Relaxed surfaces of Zr3MnV2Ge3 (Pmmn)

Miller indices refer to the conventional cell with roughly a = 3.8 Å, b = 11.3 Å, c = 7.2 Å. A slab's termination, or an adsorbate's site, needn't be the most stable one. Unless it was free, the lattice is the bulk crystal's, which may come from another functional.

A (001) slab (12 Ge, 4 Mn, 8 V and 12 Zr atoms, net moment 1.1 μB), relaxed in r2SCAN:
36
Lattice="3.7231 0 0 0 11.4458 0 0 0 27.4587" pbc="T T F"
Zr 0.931 2.861 7.721
Zr 0.931 6.674 7.759
Zr 0.931 10.495 7.759
Ge 2.792 0.981 8.178
Ge 2.792 4.741 8.178
Ge 2.792 8.584 8.269
V 0.931 0.956 10.092
Mn 2.792 2.861 10.118
V 0.931 4.767 10.092
V 2.792 6.61 10.056
V 2.792 10.559 10.056
Mn 0.931 8.584 10.156
Ge 0.931 2.861 11.928
Ge 0.931 6.661 11.914
Ge 0.931 10.508 11.914
Zr 2.792 0.958 12.707
Zr 2.792 4.764 12.707
Zr 2.792 8.584 12.677
Zr 0.931 2.861 14.781
Zr 0.931 6.681 14.751
Zr 0.931 10.487 14.751
Ge 2.792 0.938 15.545
Ge 2.792 4.785 15.545
Ge 2.792 8.584 15.531
Mn 2.792 2.861 17.303
Mn 0.931 8.584 17.341
V 0.931 0.887 17.402
V 0.931 4.836 17.402
V 2.792 6.679 17.366
V 2.792 10.49 17.366
Ge 0.931 2.861 19.189
Ge 0.931 6.704 19.281
Ge 0.931 10.464 19.281
Zr 2.792 0.951 19.699
Zr 2.792 4.772 19.699
Zr 2.792 8.584 19.738
